Relaxed structures: In0.9375Ga0.0625As/In0.25Al0.75As0.25Sb0.75 on In0.875Al0.125As(110)

Each layer is strained to the substrate's lattice, and an alloy is one quasirandom cell.

Bulk In0.9375Ga0.0625As, strained in its (110) plane (In0.9375Ga0.0625As), relaxed in r2SCAN+rVV10:
{"group": "Pm", "cell": {"a": 8.596, "b": 8.533, "c": 12.068, "beta": 90.0}, "sites": [["As", "1a", 0.3739, 0, 0.6228], ["As", "1a", 0.375, 0, 0.1254], ["As", "1a", 0.8749, 0, 0.1254], ["As", "1a", 0.876, 0, 0.6228], ["As", "1b", 0.3635, 0.5, 0.1326], ["As", "1b", 0.3751, 0.5, 0.6254], ["As", "1b", 0.8748, 0.5, 0.6254], ["As", "1b", 0.8868, 0.5, 0.1327], ["As", "2c", 0.125, 0.2499, 0.8752], ["As", "2c", 0.125, 0.2615, 0.368], ["As", "2c", 0.625, 0.25, 0.3752], ["As", "2c", 0.625, 0.2511, 0.8778], ["Ga", "1b", 0.1252, 0.5, 0.25], ["In", "1a", 0.1249, 0, 0.749], ["In", "1a", 0.125, 0, 0.2497], ["In", "1a", 0.6249, 0, 0.2497], ["In", "1a", 0.625, 0, 0.7497], ["In", "1b", 0.1249, 0.5, 0.7497], ["In", "1b", 0.6249, 0.5, 0.7503], ["In", "1b", 0.6251, 0.5, 0.2495], ["In", "2c", 0.3726, 0.2521, 0.4973], ["In", "2c", 0.3728, 0.2525, 0.0021], ["In", "2c", 0.8772, 0.2526, 0.0021], ["In", "2c", 0.8774, 0.2522, 0.4973]]}

Bulk In0.25Al0.75As0.25Sb0.75, strained in its (110) plane (12 Al, 4 As, 4 In and 12 Sb atoms), relaxed in r2SCAN+rVV10:
32
Lattice="8.5334 0 0 0 12.068 0 0 0 8.7683" pbc="T T T"
In 8.503 0.163 0.956
Sb 2.136 4.536 1.002
Sb 2.222 10.619 1.013
Sb 6.383 4.433 1.09
Al 4.293 6.011 1.063
Al 8.495 6.012 1.084
Sb 6.322 10.508 1.098
Al 4.311 0.157 1.183
As 4.37 1.492 3.323
Sb 8.451 1.621 3.313
Sb 4.335 7.354 3.332
Sb 8.455 7.382 3.333
In 2.132 9.032 3.297
Al 6.391 9.001 3.304
In 2.253 3.08 3.383
Al 6.282 3.069 3.407
Al 4.307 0.116 5.396
As 6.379 4.467 5.491
Al 4.28 5.843 5.529
Al 8.505 5.846 5.503
Sb 6.313 10.498 5.482
In 8.505 0.091 5.598
As 2.136 4.559 5.578
Sb 2.23 10.603 5.565
Sb 4.282 1.564 7.641
As 8.522 1.753 7.618
Al 2.074 3.07 7.556
Al 6.458 3.078 7.555
Sb 4.28 7.449 7.636
Sb 8.523 7.494 7.638
Al 2.175 9.023 7.663
Al 6.363 9.027 7.662

A superlattice of the two layers (24 Al, 40 As, 2 Ga, 38 In and 24 Sb atoms), relaxed in r2SCAN:
128
Lattice="8.5334 0 0 0 12.068 0 0 0 34.7288" pbc="T T T"
In 0.001 0.042 0.978
As 2.116 4.39 1.008
As 6.416 4.419 0.968
As 2.104 10.5 0.969
As 6.424 10.509 0.994
In 4.26 12.013 0.992
In 4.258 5.902 1.102
In 0.007 5.959 1.077
In 6.401 2.92 3.139
In 2.125 9.002 3.147
As 4.272 1.383 3.206
As 8.527 1.392 3.229
In 2.131 2.918 3.201
As 0 7.471 3.212
As 4.266 7.48 3.195
In 6.407 9.003 3.189
As 6.394 4.444 5.296
As 2.139 4.489 5.335
As 2.138 10.466 5.328
In 4.289 6.01 5.371
In 8.51 5.993 5.384
In 8.51 11.944 5.379
In 4.29 11.961 5.384
As 6.396 10.375 5.461
As 0.001 1.436 7.486
As 4.266 1.426 7.518
In 2.137 2.959 7.473
In 6.397 2.952 7.463
As 4.366 7.543 7.515
As 8.434 7.54 7.525
In 2.134 8.97 7.486
Ga 6.398 8.967 7.511
As 6.398 4.43 9.638
As 2.134 4.466 9.626
In 4.286 5.98 9.641
As 6.4 10.394 9.55
As 2.132 10.482 9.633
In 8.51 11.973 9.617
In 8.513 5.981 9.661
In 4.288 11.973 9.67
As 8.523 1.39 11.789
In 2.134 2.932 11.779
In 6.398 2.929 11.796
As 0.001 7.452 11.841
As 4.266 7.464 11.806
In 2.131 8.976 11.778
In 6.402 8.974 11.79
As 4.275 1.382 11.869
As 2.136 4.465 13.931
As 6.396 4.455 13.937
As 2.13 10.458 13.941
In 4.276 5.983 13.973
In 8.522 5.99 14.034
As 6.403 10.384 14.037
In 8.516 11.954 13.955
In 4.283 11.948 14.062
As 8.528 1.481 16.025
In 2.161 2.945 16.068
In 6.378 2.957 16.082
As 4.368 7.535 16.114
In 2.147 8.983 16.104
Ga 6.379 8.973 16.068
As 4.279 1.397 16.237
As 8.427 7.555 16.188
In 8.474 0.087 18.223
Sb 2.152 4.718 18.221
Al 8.468 6.144 18.208
Al 4.322 6.188 18.158
Sb 6.283 10.47 18.281
Sb 2.251 10.674 18.326
Al 4.334 0.203 18.393
Sb 6.366 4.559 18.371
As 4.376 1.583 20.513
Sb 8.449 1.713 20.48
Sb 4.338 7.394 20.527
Sb 8.45 7.439 20.518
Al 6.378 9.045 20.531
In 2.256 3.188 20.572
In 2.141 9.067 20.578
Al 6.28 3.164 20.656
Al 4.308 0.204 22.587
As 6.387 4.541 22.739
Al 4.28 5.899 22.733
Al 8.51 5.916 22.7
Sb 6.317 10.59 22.678
In 8.511 0.194 22.784
As 2.134 4.62 22.8
Sb 2.232 10.693 22.803
Sb 4.284 1.64 24.837
As 8.525 1.82 24.838
Al 2.073 3.141 24.784
Al 6.464 3.149 24.793
Sb 4.281 7.528 24.829
Sb 8.526 7.58 24.822
Al 2.179 9.107 24.895
Al 6.364 9.113 24.864
In 8.506 0.228 26.945
Sb 2.138 4.615 26.994
Al 4.294 6.095 27.032
Al 8.5 6.098 27.033
Sb 2.227 10.685 27.025
Al 4.313 0.228 27.135
Sb 6.389 4.521 27.081
Sb 6.321 10.576 27.085
As 4.373 1.581 29.251
Sb 8.449 1.693 29.306
Sb 4.334 7.425 29.31
Sb 8.454 7.46 29.282
In 2.131 9.11 29.324
Al 6.388 9.078 29.306
In 2.249 3.16 29.389
Al 6.286 3.151 29.394
Al 4.315 0.207 31.305
Al 8.502 5.912 31.437
As 6.386 4.529 31.495
Al 4.284 5.919 31.511
Sb 6.306 10.572 31.495
In 8.498 0.177 31.604
As 2.13 4.632 31.601
Sb 2.239 10.702 31.584
Sb 4.272 1.684 33.503
Sb 8.528 7.582 33.522
Al 2.052 3.157 33.611
Al 6.479 3.157 33.59
Sb 4.271 7.552 33.598
As 8.526 1.781 33.681
Al 2.154 9.113 33.686
Al 6.381 9.114 33.707
